Relaxed structures from a DFT study of S on Si's site at the extrinsic stacking fault on (111) in SiC (F-43m)

They can include metastable forms and reference structures, such as a clean host or a free molecule. Learned potentials proposed many of the starting structures, and made any amorphous part.

A guest at one site (C120SSi119), relaxed in r2SCAN:
240
Lattice="9.2414 -5.3355 0 0 10.671 0 0 0 25.1666" pbc="T T T"
C 7.697 -2.67 1.876
C 3.076 -0.002 1.877
C 6.157 -0.002 1.878
C 9.238 -0.004 1.876
C 1.536 2.664 1.877
C 4.616 2.665 1.881
C 7.698 2.665 1.878
C 3.077 5.333 1.878
C 6.157 5.334 1.878
C 9.238 5.333 1.877
C 1.537 8.001 1.876
C 4.616 8.002 1.876
Si 9.238 -3.559 2.506
Si 4.617 -0.891 2.506
Si 7.698 -0.891 2.506
Si 3.076 1.776 2.507
Si 6.158 1.776 2.507
Si 9.239 1.776 2.505
Si 1.537 4.444 2.506
Si 4.618 4.444 2.507
Si 7.698 4.444 2.506
Si 3.077 7.112 2.506
Si 6.157 7.113 2.505
Si 1.537 9.779 2.506
C 6.161 -3.557 4.392
C 1.54 -0.89 4.393
C 4.62 -0.889 4.393
C 7.701 -0.889 4.392
C 0 1.778 4.393
C 3.08 1.778 4.394
C 6.161 1.778 4.393
C 1.54 4.446 4.393
C 4.621 4.446 4.393
C 7.701 4.446 4.393
C 0 7.113 4.392
C 3.081 7.114 4.392
Si 7.701 -4.446 5.021
Si 3.081 -1.778 5.021
Si 6.162 -1.778 5.021
Si 1.54 0.889 5.022
Si 4.621 0.89 5.022
Si 7.702 0.89 5.021
Si 0 3.557 5.021
Si 3.081 3.557 5.022
Si 6.162 3.557 5.022
Si 1.541 6.225 5.021
Si 4.622 6.225 5.021
Si 0.001 8.892 5.021
C 7.705 -4.444 6.908
C 3.084 -1.777 6.908
C 6.165 -1.776 6.908
C 1.543 0.891 6.908
C 4.625 0.891 6.909
C 7.705 0.892 6.907
C 0.003 3.559 6.908
C 3.084 3.559 6.909
C 6.165 3.559 6.909
C 1.544 6.227 6.908
C 4.625 6.227 6.907
C 0.004 8.894 6.908
Si 4.625 -2.666 7.536
Si 7.705 -2.665 7.536
Si 0.004 0.002 7.536
Si 3.085 0.002 7.536
Si 6.166 0.003 7.536
Si 1.544 2.67 7.536
Si 4.626 2.67 7.537
Si 7.705 2.671 7.537
Si 0.004 5.339 7.536
Si 3.086 5.339 7.536
Si 6.166 5.338 7.537
Si 1.544 8.005 7.536
C 4.628 -2.665 9.422
C 7.708 -2.664 9.423
C 0.007 0.004 9.423
C 3.088 0.003 9.422
C 6.171 0.005 9.422
C 1.547 2.673 9.422
C 4.629 2.673 9.423
C 7.708 2.673 9.425
C 0.006 5.341 9.422
C 3.09 5.342 9.422
C 6.169 5.339 9.425
C 1.546 8.007 9.423
Si 6.169 -3.554 10.057
Si 1.547 -0.885 10.056
Si 4.632 -0.886 10.051
Si 7.71 -0.886 10.057
Si 0.007 1.782 10.056
Si 3.089 1.783 10.054
Si 6.169 1.783 10.058
Si 1.549 4.455 10.051
Si 4.629 4.451 10.058
Si 7.71 4.451 10.06
Si 0.007 7.119 10.057
Si 3.087 7.12 10.057
C 1.55 -0.883 11.948
C 4.64 -0.886 11.937
C 0.011 1.784 11.948
C 3.091 1.785 11.942
C 1.552 4.461 11.937
C 6.171 -3.553 11.951
C 7.714 -0.887 11.952
C 6.172 1.785 11.953
C 4.632 4.453 11.953
C 7.715 4.454 11.956
C 0.008 7.121 11.951
C 3.089 7.125 11.952
Si 4.632 -2.659 12.573
Si 7.713 -2.667 12.577
Si 0.018 0.01 12.583
Si 3.101 0.001 12.562
Si 6.174 0.004 12.575
Si 1.551 2.685 12.562
Si 4.627 2.672 12.578
Si 7.711 2.675 12.58
Si 0.013 5.341 12.573
Si 3.09 5.345 12.575
Si 6.172 5.341 12.58
Si 1.547 8.014 12.577
C 3.114 -0.007 14.426
C 1.551 2.701 14.425
C 4.634 -2.66 14.461
C 7.714 -2.671 14.473
C 0.036 0.021 14.483
C 6.18 0.004 14.46
C 4.628 2.672 14.464
C 7.715 2.679 14.474
C 0.013 5.344 14.461
C 6.177 5.342 14.474
C 3.094 5.35 14.46
C 1.543 8.016 14.473
Si 7.732 -4.452 15.085
Si 3.094 -1.762 15.086
Si 6.175 -1.774 15.091
Si 1.625 0.939 15.096
Si 4.632 0.89 15.099
Si 7.717 0.892 15.094
Si 0.021 3.56 15.086
Si 3.086 3.566 15.099
Si 6.163 3.559 15.097
Si 1.551 6.235 15.091
Si 4.63 6.237 15.094
Si 0.01 8.923 15.085
C 1.866 1.078 16.848
C 3.094 -1.758 16.981
C 6.19 -1.797 16.986
C 4.703 0.879 16.991
C 7.727 0.879 16.988
C 0.024 3.559 16.981
C 3.113 3.634 16.991
C 6.155 3.554 16.992
C 9.181 3.55 17.03
C 7.665 6.176 17.029
C 1.538 6.259 16.986
C 4.624 6.252 16.988
Si 4.632 -2.654 17.611
Si 7.737 -2.657 17.62
Si 3.123 0.044 17.576
Si 6.201 -0.012 17.614
Si 7.655 2.634 17.634
Si 1.599 2.683 17.576
Si 4.614 2.664 17.603
Si 0.017 5.338 17.611
Si 6.108 5.312 17.634
Si 3.09 5.377 17.614
Si 1.567 8.029 17.62
S 9.036 5.217 17.71
C 7.699 -2.675 19.498
C 3.076 0.001 19.484
C 6.162 -0.013 19.503
C 9.239 -0.004 19.499
C 7.68 2.647 19.513
C 1.539 2.663 19.484
C 4.61 2.662 19.499
C 3.07 5.343 19.503
C 6.133 5.327 19.513
C 9.162 5.29 19.51
C 1.533 8.005 19.498
C 4.616 8.004 19.499
Si 1.554 -0.897 20.109
Si 4.613 -0.891 20.122
Si 7.699 -0.891 20.13
Si 0.001 1.794 20.109
Si 3.07 1.773 20.12
Si 6.141 1.761 20.134
Si 9.232 1.77 20.129
Si 1.535 4.44 20.122
Si 4.595 4.437 20.134
Si 3.078 7.113 20.13
Si 6.149 7.11 20.129
Si 7.636 4.408 20.156
C 9.232 -3.576 21.997
C 4.61 -0.893 22.012
C 7.695 -0.897 22.015
C 3.071 1.773 22.012
C 6.148 1.769 22.02
C 9.234 1.773 22.014
C 1.531 4.439 22.012
C 4.606 4.439 22.02
C 7.678 4.433 22.03
C 3.071 7.112 22.015
C 6.152 7.11 22.014
C 1.519 9.783 21.997
Si 6.151 -1.782 22.642
Si 9.234 -1.787 22.636
Si 1.533 0.885 22.636
Si 4.608 0.883 22.645
Si 7.692 0.883 22.643
Si 3.069 3.549 22.645
Si 9.228 3.549 22.641
Si 1.532 6.218 22.642
Si 4.611 6.22 22.643
Si 7.688 6.217 22.641
Si 3.069 8.89 22.636
Si 6.14 3.545 22.655
C 6.154 -1.782 24.528
C 9.235 -1.787 24.524
C 1.532 0.884 24.525
C 4.612 0.884 24.532
C 7.695 0.884 24.529
C 3.072 3.552 24.532
C 6.15 3.551 24.537
C 9.235 3.553 24.527
C 1.534 6.22 24.528
C 4.614 6.221 24.529
C 7.694 6.221 24.527
C 3.07 8.891 24.524
Si 7.694 -2.672 25.156
Si 3.073 -0.003 25.157
Si 6.154 -0.004 25.158
Si 9.236 -0.006 25.155
Si 1.534 2.662 25.157
Si 4.612 2.662 25.162
Si 7.694 2.663 25.159
Si 3.074 5.331 25.158
Si 6.154 5.332 25.159
Si 9.235 5.331 25.156
Si 1.533 7.999 25.156
Si 4.613 8.001 25.155

A guest at one site (C120SSi119), relaxed in r2SCAN:
240
Lattice="9.2414 -5.3355 0 0 10.671 0 0 0 25.1666" pbc="T T T"
C 4.625 -2.671 1.88
C 7.705 -2.671 1.877
C 0.004 -0.002 1.876
C 3.084 -0.002 1.878
C 6.164 -0.002 1.877
C 1.544 2.666 1.876
C 4.625 2.666 1.876
C 7.705 2.665 1.876
C 0.003 5.332 1.876
C 3.084 5.333 1.878
C 6.166 5.333 1.877
C 1.544 8.001 1.878
Si 6.165 -3.56 2.506
Si 1.543 -0.891 2.505
Si 4.624 -0.891 2.506
Si 7.704 -0.892 2.505
Si 0.004 1.776 2.505
Si 3.084 1.777 2.504
Si 6.164 1.777 2.505
Si 1.543 4.444 2.505
Si 4.624 4.445 2.505
Si 7.705 4.444 2.505
Si 0.003 7.111 2.504
Si 3.084 7.112 2.506
C 6.163 -3.558 4.393
C 1.542 -0.89 4.392
C 4.622 -0.89 4.393
C 7.702 -0.891 4.392
C 0.002 1.777 4.392
C 3.082 1.778 4.392
C 6.162 1.777 4.392
C 1.541 4.445 4.392
C 4.622 4.445 4.392
C 7.703 4.445 4.392
C 0.001 7.113 4.392
C 3.082 7.113 4.393
Si 7.703 -4.447 5.021
Si 3.081 -1.779 5.021
Si 6.162 -1.779 5.021
Si 1.542 0.888 5.02
Si 4.621 0.888 5.02
Si 7.702 0.888 5.02
Si 0.001 3.556 5.02
Si 3.081 3.556 5.02
Si 6.162 3.556 5.02
Si 1.541 6.224 5.02
Si 4.622 6.224 5.021
Si 0.001 8.891 5.02
C 7.701 -4.446 6.908
C 3.079 -1.778 6.908
C 6.16 -1.778 6.908
C 1.54 0.889 6.908
C 4.619 0.889 6.907
C 7.7 0.889 6.908
C -0.001 3.557 6.908
C 3.08 3.557 6.908
C 6.16 3.557 6.908
C 1.539 6.226 6.907
C 4.62 6.225 6.908
C -0.001 8.893 6.908
Si 4.619 -2.667 7.536
Si 7.7 -2.667 7.535
Si -0.001 0 7.536
Si 3.079 0 7.536
Si 6.159 0.001 7.535
Si 1.539 2.668 7.535
Si 4.619 2.668 7.535
Si 7.7 2.668 7.535
Si -0.001 5.336 7.535
Si 3.079 5.336 7.535
Si 6.16 5.336 7.535
Si 1.539 8.004 7.536
C 9.239 -5.334 9.422
C 4.617 -2.666 9.423
C 7.698 -2.666 9.421
C 3.077 0.001 9.424
C 6.157 0.002 9.422
C 9.239 0.002 9.421
C 1.537 2.669 9.422
C 4.617 2.668 9.421
C 7.699 2.669 9.422
C 3.076 5.338 9.422
C 6.158 5.336 9.421
C 1.537 8.005 9.424
Si 6.157 -3.555 10.054
Si 9.238 -3.556 10.055
Si 1.536 -0.887 10.058
Si 4.617 -0.887 10.057
Si 7.697 -0.886 10.052
Si 3.077 1.78 10.055
Si 6.158 1.781 10.055
Si 9.239 1.78 10.055
Si 1.536 4.447 10.055
Si 4.615 4.447 10.052
Si 7.698 4.448 10.055
Si 3.077 7.116 10.057
C 6.156 -3.554 11.943
C 9.236 -3.554 11.947
C 7.695 -0.882 11.941
C 3.075 1.78 11.949
C 6.157 1.784 11.949
C 9.238 1.782 11.949
C 1.533 4.447 11.949
C 4.611 4.448 11.941
C 7.696 4.449 11.947
C 1.533 -0.885 11.953
C 4.615 -0.886 11.951
C 3.075 7.117 11.951
Si 9.23 -5.329 12.578
Si 4.619 -2.667 12.575
Si 7.695 -2.659 12.569
Si 3.075 0.003 12.576
Si 6.156 0.005 12.574
Si 9.234 0.002 12.573
Si 1.534 2.668 12.572
Si 4.615 2.672 12.573
Si 7.697 2.673 12.572
Si 3.074 5.337 12.574
Si 6.15 5.337 12.569
Si 1.535 8.006 12.576
C 7.695 -2.651 14.44
C 6.143 5.332 14.44
C 9.217 -5.322 14.474
C 4.618 -2.666 14.46
C 3.069 0.005 14.47
C 6.154 0.009 14.459
C 9.234 0.004 14.46
C 1.532 2.666 14.465
C 4.613 2.672 14.46
C 7.699 2.675 14.465
C 3.069 5.337 14.459
C 1.53 8.01 14.47
Si 7.652 -4.418 15.121
Si 3.082 -1.78 15.094
Si 6.159 -1.773 15.097
Si 9.226 -1.777 15.089
Si 1.514 0.886 15.075
Si 4.617 0.896 15.095
Si 7.696 0.896 15.089
Si 3.072 3.558 15.089
Si 6.152 3.57 15.089
Si 9.231 3.581 15.075
Si 1.532 6.224 15.095
Si 4.615 6.223 15.097
C 7.521 -4.343 16.914
C 3.091 -1.785 16.985
C 9.221 -1.774 16.983
C 6.146 -1.733 16.988
C 1.581 0.868 17.005
C 4.626 0.904 16.987
C 7.709 0.918 16.984
C 3.06 3.536 16.984
C 6.147 3.572 16.983
C 1.53 6.212 16.987
C 4.573 6.215 16.988
C 0.038 8.867 17.005
Si 4.63 -2.674 17.604
Si 7.669 -2.68 17.585
Si 3.126 -0.024 17.632
Si 6.161 0.022 17.61
Si 9.233 0.003 17.611
Si 1.506 2.686 17.618
Si 4.613 2.673 17.611
Si 7.668 2.688 17.618
Si 3.061 5.324 17.61
Si 6.155 5.37 17.585
Si 1.584 7.975 17.632
S 0.379 -0.219 17.778
C 4.627 -2.672 19.498
C 7.698 -2.666 19.488
C 0.046 -0.027 19.533
C 3.104 -0.003 19.512
C 6.169 0.006 19.5
C 1.538 2.661 19.496
C 4.622 2.668 19.498
C 7.706 2.672 19.496
C 0 5.334 19.498
C 3.079 5.325 19.5
C 6.157 5.337 19.488
C 1.554 7.984 19.511
Si 6.167 -3.561 20.121
Si 9.231 -3.532 20.113
Si 1.593 -0.92 20.145
Si 4.64 -0.895 20.133
Si 7.703 -0.891 20.122
Si 3.09 1.776 20.129
Si 6.16 1.778 20.127
Si 1.54 4.447 20.127
Si 4.623 4.445 20.122
Si 7.674 4.443 20.114
Si 0.007 7.107 20.129
Si 3.095 7.099 20.133
C 6.168 -3.561 22.013
C 1.561 -0.901 22.027
C 4.632 -0.895 22.019
C 7.708 -0.894 22.012
C 0.008 1.763 22
C 3.086 1.776 22.014
C 6.168 1.777 22.013
C 1.545 4.441 22.013
C 4.628 4.443 22.012
C 7.718 4.447 22
C 0.005 7.11 22.014
C 3.091 7.106 22.019
Si 7.706 -4.449 22.637
Si 6.17 -1.784 22.644
Si 1.551 0.881 22.64
Si 4.628 0.885 22.641
Si 7.707 0.884 22.641
Si 0.006 3.551 22.637
Si 3.088 3.554 22.641
Si 6.169 3.555 22.637
Si 1.547 6.22 22.641
Si 4.63 6.219 22.644
Si 0.012 8.887 22.64
Si 3.097 -1.788 22.652
C 7.708 -4.45 24.525
C 3.09 -1.784 24.536
C 6.168 -1.783 24.531
C 1.546 0.886 24.527
C 4.626 0.887 24.529
C 7.706 0.885 24.528
C 0.005 3.55 24.525
C 3.086 3.554 24.528
C 6.169 3.555 24.525
C 1.545 6.221 24.529
C 4.628 6.221 24.531
C 0.006 8.889 24.527
Si 4.629 -2.673 25.161
Si 7.707 -2.672 25.156
Si 0.006 -0.004 25.155
Si 3.086 -0.004 25.157
Si 6.166 -0.004 25.157
Si 1.546 2.664 25.155
Si 4.627 2.666 25.155
Si 7.707 2.664 25.155
Si 0.005 5.331 25.155
Si 3.086 5.332 25.157
Si 6.168 5.333 25.156
Si 1.546 8 25.157

A guest at one site (C120SSi119), relaxed in r2SCAN:
240
Lattice="9.2414 -5.3355 0 0 10.671 0 0 0 25.1666" pbc="T T T"
C 3.081 -0.02 1.84
C 1.523 2.678 1.839
C 4.638 2.678 1.84
C 4.616 -2.655 1.882
C 7.715 -2.67 1.882
C 0.001 0 1.885
C 6.161 0 1.885
C 7.688 2.666 1.882
C 0.009 5.325 1.882
C 3.081 5.335 1.885
C 6.152 5.325 1.882
C 1.545 8.016 1.882
S 3.081 1.778 1.99
Si 6.161 -3.557 2.517
Si 9.235 -3.574 2.543
Si 4.64 -0.887 2.543
Si 7.708 -0.893 2.522
Si 6.168 1.761 2.544
Si 7.695 4.443 2.521
Si 1.552 4.461 2.543
Si 4.609 4.461 2.543
Si 0 7.114 2.517
Si 3.081 7.122 2.522
Si 1.522 9.784 2.543
C 6.161 -3.557 4.402
C 1.54 -0.883 4.411
C 4.622 -0.883 4.412
C 7.704 -0.89 4.404
C 0.005 1.775 4.411
C 6.156 1.775 4.411
C 1.546 4.444 4.411
C 4.615 4.444 4.411
C 7.699 4.445 4.404
C 0 7.114 4.402
C 3.081 7.117 4.404
C 3.081 1.779 4.518
Si 7.704 -4.448 5.038
Si 3.081 -1.772 5.035
Si 6.162 -1.775 5.038
Si 1.571 0.907 5.046
Si 4.591 0.907 5.046
Si 7.699 0.888 5.038
Si 3.081 3.523 5.046
Si 0.005 3.554 5.035
Si 6.156 3.554 5.035
Si 1.543 6.224 5.038
Si 4.618 6.224 5.038
Si 0 8.896 5.038
C 3.081 -1.776 6.921
C 6.164 -1.779 6.922
C 1.528 0.882 6.941
C 4.634 0.882 6.941
C 7.704 0.887 6.922
C 0.003 3.556 6.921
C 3.081 3.572 6.941
C 6.159 3.556 6.921
C 9.239 3.556 6.922
C 1.541 6.228 6.922
C 4.62 6.228 6.922
C 7.699 6.223 6.922
Si 4.621 -2.665 7.548
Si 7.703 -2.669 7.548
Si 7.7 2.667 7.548
Si 0.002 5.335 7.548
Si 6.159 5.335 7.548
Si 1.54 8.006 7.548
Si 3.081 0.005 7.552
Si 6.163 -0.001 7.556
Si 1.545 2.665 7.552
Si 4.616 2.665 7.552
Si 3.081 5.338 7.556
Si 9.24 5.335 7.555
C 4.621 -2.666 9.435
C 7.703 -2.669 9.435
C 3.081 -0.001 9.44
C 6.167 -0.003 9.442
C 1.54 2.668 9.44
C 4.622 2.668 9.44
C 7.7 2.667 9.435
C 0.002 5.335 9.435
C 3.081 5.342 9.442
C 6.16 5.335 9.435
C 9.236 5.333 9.442
C 1.54 8.005 9.435
Si 6.161 -3.557 10.064
Si 1.539 -0.888 10.067
Si 4.622 -0.888 10.067
Si 7.704 -0.891 10.068
Si 0 1.777 10.067
Si 3.081 1.779 10.067
Si 6.161 1.777 10.067
Si 1.542 4.447 10.067
Si 4.62 4.447 10.067
Si 7.699 4.445 10.068
Si 0 7.114 10.064
Si 3.081 7.117 10.068
C 6.161 -3.557 11.958
C 1.54 -0.889 11.959
C 4.622 -0.889 11.959
C 7.703 -0.89 11.96
C 0 1.778 11.959
C 3.081 1.779 11.96
C 6.162 1.778 11.959
C 1.541 4.447 11.959
C 4.621 4.447 11.959
C 7.7 4.445 11.96
C 0 7.114 11.958
C 3.081 7.116 11.96
Si 4.621 -2.667 12.582
Si 7.702 -2.668 12.582
Si -0.001 0 12.581
Si 3.081 0 12.581
Si 6.162 0 12.581
Si 1.54 2.668 12.581
Si 4.621 2.668 12.581
Si 7.701 2.667 12.582
Si 0.001 5.336 12.582
Si 3.081 5.337 12.581
Si 6.161 5.336 12.582
Si 1.54 8.004 12.582
C 4.621 -2.668 14.468
C 7.701 -2.668 14.468
C 0 0 14.468
C 3.081 0 14.468
C 6.161 0 14.468
C 1.54 2.668 14.468
C 4.621 2.668 14.468
C 7.702 2.668 14.468
C 0 5.336 14.468
C 3.081 5.336 14.468
C 6.161 5.336 14.468
C 1.54 8.003 14.468
Si 7.701 -4.446 15.098
Si 3.081 -1.779 15.097
Si 6.161 -1.778 15.098
Si 1.54 0.889 15.097
Si 4.621 0.889 15.097
Si 7.701 0.889 15.098
Si 0 3.557 15.097
Si 3.081 3.557 15.097
Si 6.161 3.557 15.097
Si 1.54 6.225 15.098
Si 4.621 6.225 15.098
Si 0 8.893 15.098
C 7.702 -4.446 16.99
C 3.081 -1.779 16.99
C 6.161 -1.778 16.99
C 1.541 0.889 16.989
C 4.621 0.889 16.989
C 7.701 0.89 16.99
C 0 3.557 16.99
C 3.081 3.557 16.989
C 6.162 3.557 16.99
C 1.54 6.225 16.99
C 4.621 6.225 16.99
C 0.001 8.893 16.99
Si 4.621 -2.668 17.613
Si 7.701 -2.667 17.613
Si 0.001 0 17.612
Si 3.081 0 17.612
Si 6.161 0 17.612
Si 1.54 2.668 17.612
Si 4.621 2.668 17.612
Si 7.702 2.668 17.613
Si 0 5.336 17.613
Si 3.081 5.335 17.612
Si 6.162 5.336 17.613
Si 1.54 8.003 17.613
C 7.7 -2.667 19.5
C 0.001 0.001 19.498
C 3.081 0 19.499
C 6.16 0.001 19.498
C 9.24 0.001 19.5
C 1.54 2.668 19.499
C 4.621 2.668 19.499
C 7.703 2.669 19.5
C 3.081 5.335 19.498
C 6.162 5.336 19.5
C 1.54 8.002 19.5
C 4.621 8.002 19.5
Si 6.161 -3.557 20.127
Si 9.24 -3.556 20.123
Si 4.621 -0.891 20.123
Si 7.699 -0.888 20.124
Si 3.081 1.779 20.123
Si 6.163 1.779 20.123
Si 1.539 4.447 20.123
Si 4.622 4.447 20.123
Si 7.703 4.447 20.124
Si 0 7.114 20.127
Si 3.081 7.112 20.124
Si 1.54 9.78 20.123
C 6.161 -3.557 22.017
C 9.239 -3.555 22.01
C 4.621 -0.892 22.01
C 7.698 -0.887 22.012
C 3.081 1.779 22.011
C 6.164 1.78 22.01
C 1.538 4.448 22.01
C 4.624 4.448 22.01
C 7.705 4.448 22.012
C 0 7.114 22.017
C 3.081 7.11 22.012
C 1.54 9.779 22.01
Si 7.702 -4.446 22.642
Si 6.161 -1.778 22.642
Si 9.237 -1.776 22.631
Si 1.535 0.886 22.627
Si 4.626 0.886 22.627
Si 7.701 0.889 22.642
Si 3.081 3.564 22.627
Si 6.166 3.56 22.631
Si 1.541 6.225 22.642
Si 4.621 6.225 22.642
Si 0 8.893 22.642
Si 3.081 8.887 22.631
C 6.163 -1.78 24.534
C 9.237 -1.776 24.517
C 1.529 0.883 24.512
C 4.632 0.883 24.512
C 7.703 0.888 24.534
C 3.081 3.57 24.512
C 6.165 3.56 24.517
C 9.24 3.556 24.534
C 1.54 6.227 24.534
C 4.621 6.227 24.534
C 7.699 6.224 24.534
C 3.081 8.888 24.517
Si 3.081 0.005 25.107
Si 1.545 2.665 25.106
Si 4.616 2.665 25.106
Si 4.621 -2.664 25.156
Si 7.705 -2.67 25.156
Si 6.165 -0.002 25.154
Si 7.698 2.666 25.156
Si 0.004 5.334 25.156
Si 3.081 5.34 25.154
Si 6.158 5.334 25.156
Si 9.238 5.333 25.154
Si 1.54 8.007 25.156

A guest at one site (C120SSi119), relaxed in r2SCAN:
240
Lattice="9.2414 -5.3355 0 0 10.671 0 0 0 25.1666" pbc="T T T"
Si 1.512 2.683 0.02
C 1.444 2.722 1.841
C 9.232 -5.326 1.881
C 7.675 -2.676 1.88
C 3.108 -0.034 1.887
C 6.176 -0.01 1.874
C 9.235 0.024 1.88
C 4.663 2.659 1.887
C 7.711 2.673 1.884
C 3.067 5.337 1.881
C 6.149 5.318 1.881
C 1.549 8.02 1.881
C 4.62 7.99 1.884
Si 4.665 -0.913 2.526
Si 7.713 -0.898 2.5
Si 0.011 1.804 2.486
Si 6.202 1.75 2.526
Si 1.523 4.422 2.487
Si 7.699 4.447 2.508
Si 4.595 4.467 2.513
Si 0.005 7.121 2.507
Si 3.078 7.114 2.508
Si 6.157 7.104 2.507
Si 1.508 9.792 2.513
S 3.503 1.533 2.682
C 1.547 -0.888 4.393
C 4.635 -0.911 4.407
C 7.709 -0.895 4.394
C -0.001 1.777 4.386
C 3.115 1.757 4.427
C 6.186 1.776 4.408
C 1.54 4.446 4.386
C 4.622 4.438 4.393
C 7.705 4.444 4.395
C 0.01 7.114 4.396
C 3.084 7.11 4.395
C 6.165 7.103 4.396
Si 7.706 -4.45 5.017
Si 6.176 -1.794 5.029
Si 1.515 0.883 5.011
Si 4.672 0.858 5.034
Si 7.721 0.882 5.029
Si 0.008 3.551 5.018
Si 3.072 3.58 5.011
Si 6.173 3.552 5.026
Si 1.545 6.22 5.017
Si 4.625 6.224 5.023
Si 0.002 8.888 5.023
Si 3.09 8.883 5.026
C 7.71 -4.452 6.908
C 6.172 -1.787 6.915
C 1.558 0.887 6.897
C 4.64 0.877 6.919
C 7.713 0.882 6.915
C 3.09 3.541 6.897
C 0.008 3.551 6.909
C 6.168 3.553 6.911
C 1.548 6.218 6.908
C 4.628 6.218 6.909
C 0.008 8.888 6.909
C 3.087 8.887 6.911
Si 7.712 -2.674 7.54
Si 0.009 -0.005 7.533
Si 3.094 -0.007 7.535
Si 6.177 -0.01 7.546
Si 1.547 2.663 7.532
Si 4.632 2.658 7.535
Si 7.709 2.662 7.537
Si 0.01 5.328 7.54
Si 3.088 5.328 7.533
Si 6.169 5.331 7.537
Si 1.547 7.996 7.537
Si 4.629 7.997 7.537
C 7.708 -2.673 9.426
C 0.009 -0.003 9.42
C 3.086 -0.004 9.422
C 6.17 -0.006 9.43
C 1.547 2.663 9.421
C 4.626 2.663 9.422
C 7.707 2.664 9.424
C 0.007 5.33 9.426
C 3.086 5.328 9.42
C 6.167 5.332 9.424
C 1.545 7.998 9.424
C 4.626 7.998 9.424
Si 6.167 -3.561 10.057
Si 1.546 -0.894 10.055
Si 4.626 -0.894 10.057
Si 7.709 -0.895 10.06
Si 0.007 1.775 10.056
Si 3.086 1.774 10.055
Si 6.167 1.774 10.057
Si 1.546 4.441 10.056
Si 4.627 4.441 10.055
Si 7.707 4.443 10.055
Si 0.005 7.109 10.057
Si 3.085 7.108 10.055
C 6.163 -3.559 11.95
C 4.623 -0.892 11.95
C 0.003 1.776 11.949
C 3.083 1.776 11.948
C 6.163 1.776 11.95
C 1.543 4.443 11.949
C 4.623 4.444 11.948
C 7.704 4.444 11.948
C 0.002 7.111 11.95
C 3.083 7.11 11.948
C 1.543 9.779 11.948
C 7.704 -0.892 11.952
Si 7.704 -2.67 12.576
Si 0.002 -0.002 12.575
Si 3.082 -0.002 12.575
Si 6.163 -0.002 12.575
Si 1.543 2.665 12.575
Si 4.622 2.666 12.575
Si 7.703 2.666 12.575
Si 0.003 5.333 12.576
Si 3.083 5.333 12.575
Si 6.163 5.333 12.575
Si 1.542 8.001 12.575
Si 4.622 8.001 12.575
C 7.7 -2.669 14.462
C 3.079 -0.001 14.461
C 6.16 0 14.461
C 1.539 2.667 14.462
C 4.619 2.668 14.461
C 7.7 2.668 14.461
C -0.001 5.335 14.462
C 3.08 5.335 14.461
C 6.16 5.335 14.461
C 9.24 5.335 14.461
C 1.539 8.003 14.461
C 4.619 8.003 14.461
Si 6.159 -1.779 15.094
Si 9.24 -1.779 15.095
Si 1.538 0.889 15.095
Si 4.618 0.889 15.094
Si 7.699 0.889 15.094
Si 3.079 3.557 15.095
Si 6.159 3.557 15.095
Si 9.24 3.557 15.095
Si 1.539 6.225 15.095
Si 4.619 6.224 15.095
Si 7.699 6.224 15.095
Si 3.079 8.892 15.095
C 6.156 -1.777 16.987
C 9.236 -1.777 16.987
C 1.535 0.891 16.988
C 4.615 0.891 16.986
C 7.696 0.891 16.987
C 3.075 3.559 16.988
C 6.156 3.558 16.987
C 9.237 3.558 16.988
C 1.536 6.227 16.987
C 4.616 6.226 16.988
C 7.696 6.226 16.987
C 3.076 8.894 16.987
Si 4.615 -2.666 17.614
Si 7.696 -2.666 17.613
Si 3.075 0.002 17.613
Si 6.155 0.002 17.612
Si 9.236 0.002 17.613
Si 1.535 2.67 17.614
Si 4.615 2.67 17.613
Si 7.696 2.669 17.614
Si 3.075 5.338 17.614
Si 6.156 5.337 17.614
Si 9.236 5.337 17.614
Si 1.535 8.005 17.614
C 4.613 -2.664 19.501
C 7.692 -2.664 19.499
C 3.072 0.004 19.501
C 6.151 0.005 19.498
C 9.233 0.004 19.499
C 1.531 2.672 19.5
C 4.612 2.672 19.501
C 7.693 2.671 19.501
C 3.073 5.34 19.502
C 6.153 5.338 19.501
C 9.232 5.338 19.502
C 1.532 8.007 19.501
Si 6.153 -3.553 20.129
Si 9.232 -3.553 20.128
Si 4.612 -0.885 20.128
Si 7.69 -0.884 20.125
Si 3.071 1.783 20.128
Si 6.151 1.782 20.128
Si 9.233 1.782 20.129
Si 7.691 4.449 20.131
Si 1.531 4.451 20.128
Si 4.612 4.45 20.131
Si 3.072 7.119 20.131
Si 1.531 9.786 20.131
C 9.228 -3.551 22.014
C 1.529 -0.883 22.019
C 4.609 -0.883 22.017
C 7.686 -0.882 22.007
C 3.069 1.784 22.016
C 6.149 1.783 22.017
C 9.231 1.784 22.016
C 7.688 4.449 22.021
C 1.528 4.453 22.014
C 4.608 4.45 22.019
C 3.07 7.122 22.021
C 6.15 7.118 22.016
Si 3.07 -1.77 22.647
Si 6.15 -1.773 22.642
Si 9.224 -1.77 22.639
Si 1.526 0.899 22.645
Si 4.608 0.895 22.64
Si 7.69 0.894 22.642
Si 3.063 3.562 22.645
Si 6.147 3.559 22.647
Si 9.23 3.561 22.646
Si 1.529 6.23 22.646
Si 4.611 6.23 22.646
Si 7.69 6.23 22.646
C 3.072 -1.765 24.546
C 6.148 -1.774 24.528
C 9.219 -1.767 24.51
C 1.525 0.903 24.531
C 4.609 0.895 24.536
C 7.69 0.896 24.528
C 3.06 3.562 24.531
C 6.144 3.556 24.546
C 9.23 3.562 24.533
C 1.531 6.232 24.534
C 4.61 6.23 24.533
C 7.689 6.228 24.534
Si 3.059 0.024 25.137
Si 4.588 2.672 25.137
Si 9.233 -5.328 25.161
Si 4.615 -2.664 25.163
Si 7.692 -2.66 25.159
Si 6.16 -0.001 25.157
Si 9.229 0.002 25.159
Si 7.694 2.669 25.163
Si 3.069 5.338 25.161
Si 6.148 5.338 25.16
Si 1.53 8.011 25.16
